Relaxed structures: P42/mnm CrO2(100) on P4/nmm Bi2OS2(001)

4 cells of CrO2(100) on 3 of Bi2OS2(001), with [001] along [110]; the film is strained by −4.1% and −4.9% in the plane and +5.0% along its normal. The learned potential PET-MAD placed the film on the substrate, for up to three pairs of terminations. DFT then relaxed up to 6 Å on each side of the interface, with the rest of the substrate held and the rest of the film rigid, and the same atoms of each slab alone.

The interface (24 Bi, 24 Cr, 60 O and 24 S atoms), relaxed in r2SCAN+rVV10:
132
Lattice="3.9508 3.9508 0 -7.9017 3.9508 0 0 0 53.76" pbc="T T F"
S -3.947 1.98 6.632
S 0.004 1.98 6.632
S -3.947 5.93 6.632
Bi -5.934 3.952 6.975
Bi -1.984 3.952 6.975
Bi 1.967 3.952 6.975
S -5.926 3.952 9.461
S -1.975 3.952 9.461
S 1.976 3.952 9.461
Bi -3.951 1.975 10.795
Bi 0 1.975 10.795
Bi -3.951 5.926 10.795
O 0 0 12.05
O -1.975 1.975 12.05
O 1.975 1.975 12.05
O -3.951 3.951 12.05
O 0 3.951 12.05
O -1.975 5.926 12.05
Bi -5.926 3.951 13.305
Bi -1.975 3.951 13.305
Bi 1.975 3.951 13.305
S -3.951 1.975 14.656
S 0 1.975 14.656
S -3.951 5.926 14.656
Bi -3.951 1.975 17.16
Bi 0 1.975 17.16
Bi -3.951 5.926 17.16
S -5.926 3.951 17.521
S -1.975 3.951 17.521
S 1.975 3.951 17.521
S -3.951 1.975 20.499
S 0 1.975 20.499
S -3.951 5.926 20.499
Bi -5.926 3.951 20.86
Bi -1.975 3.951 20.86
Bi 1.975 3.951 20.86
S -5.926 3.951 23.364
S -1.975 3.951 23.364
S 1.975 3.951 23.364
Bi -3.951 1.975 24.715
Bi 0 1.975 24.715
Bi -3.951 5.926 24.715
O 0 0 25.97
O -1.975 1.975 25.97
O 1.975 1.975 25.97
O -3.951 3.951 25.97
O 0 3.951 25.97
O -1.975 5.926 25.97
Bi -5.926 3.951 27.225
Bi -1.975 3.951 27.225
Bi 1.975 3.951 27.225
S -3.979 2.005 28.546
S 0.008 1.969 28.501
S -3.921 5.901 28.605
S 1.969 3.964 30.787
Bi 0.044 1.943 31.009
Bi 0.043 5.886 31.027
Bi -3.901 5.872 31.103
S -1.944 3.919 31.258
S -5.952 4.001 31.332
O -0.832 0.884 33.715
O 1.123 2.845 33.718
O -3.891 3.88 33.77
O -1.859 5.896 33.764
Cr 0.558 1.456 34.736
Cr -4.427 2.491 34.743
Cr 2.516 3.448 34.712
Cr -2.419 4.433 34.713
O -2.618 2.646 35.337
O -0.631 4.635 35.342
O -5.566 5.616 35.362
O -3.6 7.581 35.364
O -0.192 2.207 36.117
O 1.784 4.181 36.116
O -3.149 5.165 36.141
O -5.133 3.198 36.155
Cr -1.89 1.927 36.966
Cr 0.088 3.906 36.965
Cr -4.844 4.895 36.985
Cr -2.879 6.86 36.986
O -1.565 3.58 37.748
O -6.503 4.567 37.759
O 0.41 5.556 37.753
O -4.528 6.544 37.765
O -1.064 1.105 38.426
O 0.911 3.08 38.426
O -4.024 4.066 38.435
O -2.05 6.04 38.435
Cr 0.566 1.451 39.277
Cr -4.37 2.436 39.279
Cr 2.539 3.428 39.28
Cr -2.394 4.41 39.28
O -2.768 2.81 40.17
O -0.793 4.785 40.17
O -5.731 5.773 40.17
O -3.756 7.748 40.17
O -0.299 2.316 40.657
O -5.237 3.304 40.657
O 1.676 4.291 40.657
O -3.262 5.279 40.657
Cr -1.872 1.913 41.569
Cr 0.104 3.888 41.569
Cr -4.835 4.876 41.569
Cr -2.859 6.851 41.569
O -1.469 3.486 42.482
O -6.407 4.473 42.482
O 0.507 5.461 42.482
O -4.432 6.449 42.482
O -0.975 1.016 42.969
O 1.001 2.992 42.969
O -3.938 3.979 42.969
O -1.962 5.955 42.969
Cr 0.598 1.419 43.882
Cr -4.341 2.407 43.882
Cr 2.573 3.394 43.882
Cr -2.365 4.382 43.882
O -2.768 2.81 44.795
O -0.793 4.785 44.795
O -5.731 5.773 44.795
O -3.756 7.748 44.795
O -0.299 2.316 45.282
O -5.237 3.304 45.282
O 1.676 4.291 45.282
O -3.262 5.279 45.282
Cr -1.872 1.913 46.194
Cr 0.104 3.888 46.194
Cr -4.835 4.876 46.194
Cr -2.859 6.851 46.194
O -1.469 3.486 47.107
O -6.407 4.473 47.107
O 0.507 5.461 47.107
O -4.432 6.449 47.107

The strained slab of P42/mnm CrO2(100) alone (24 Cr and 48 O atoms), relaxed in r2SCAN+rVV10:
72
Lattice="3.9508 3.9508 0 -7.9017 3.9508 0 0 0 26.88" pbc="T T F"
O -0.834 0.882 6.782
O 1.14 2.856 6.782
O -3.797 3.845 6.783
O -1.822 5.819 6.782
Cr 0.557 1.466 7.745
Cr -4.38 2.453 7.746
Cr 2.535 3.438 7.748
Cr -2.404 4.427 7.748
O -2.588 2.635 8.387
O -0.611 4.612 8.387
O -5.55 5.598 8.387
O -3.574 7.574 8.387
O -0.169 2.192 9.16
O -5.107 3.179 9.161
O 1.807 4.167 9.163
O -3.132 5.155 9.162
Cr -1.866 1.913 10.002
Cr 0.11 3.889 10.002
Cr -4.828 4.876 10.002
Cr -2.853 6.851 10.002
O -1.541 3.564 10.783
O -6.48 4.552 10.783
O 0.434 5.54 10.782
O -4.504 6.527 10.783
O -1.04 1.087 11.458
O 0.936 3.063 11.458
O -4.003 4.051 11.458
O -2.028 6.026 11.458
Cr 0.589 1.435 12.305
Cr -4.349 2.422 12.305
Cr 2.565 3.41 12.305
Cr -2.374 4.398 12.306
O -2.747 2.795 13.197
O -0.771 4.771 13.197
O -5.71 5.758 13.197
O -3.735 7.734 13.197
O -0.278 2.301 13.683
O -5.216 3.289 13.683
O 1.698 4.277 13.683
O -3.241 5.265 13.683
Cr -1.85 1.899 14.596
Cr 0.125 3.874 14.596
Cr -4.813 4.862 14.596
Cr -2.838 6.837 14.596
O -1.447 3.471 15.509
O -6.386 4.459 15.509
O 0.528 5.447 15.509
O -4.41 6.434 15.509
O -0.953 1.002 15.996
O 1.022 2.977 15.996
O -3.917 3.965 15.996
O -1.941 5.94 15.996
Cr 0.619 1.405 16.909
Cr -4.319 2.392 16.909
Cr 2.595 3.38 16.909
Cr -2.344 4.368 16.909
O -2.747 2.795 17.822
O -0.771 4.771 17.822
O -5.71 5.758 17.822
O -3.735 7.734 17.822
O -0.278 2.301 18.308
O -5.216 3.289 18.308
O 1.698 4.277 18.308
O -3.241 5.265 18.308
Cr -1.85 1.899 19.221
Cr 0.125 3.874 19.221
Cr -4.813 4.862 19.221
Cr -2.838 6.837 19.221
O -1.447 3.471 20.134
O -6.386 4.459 20.134
O 0.528 5.447 20.134
O -4.41 6.434 20.134
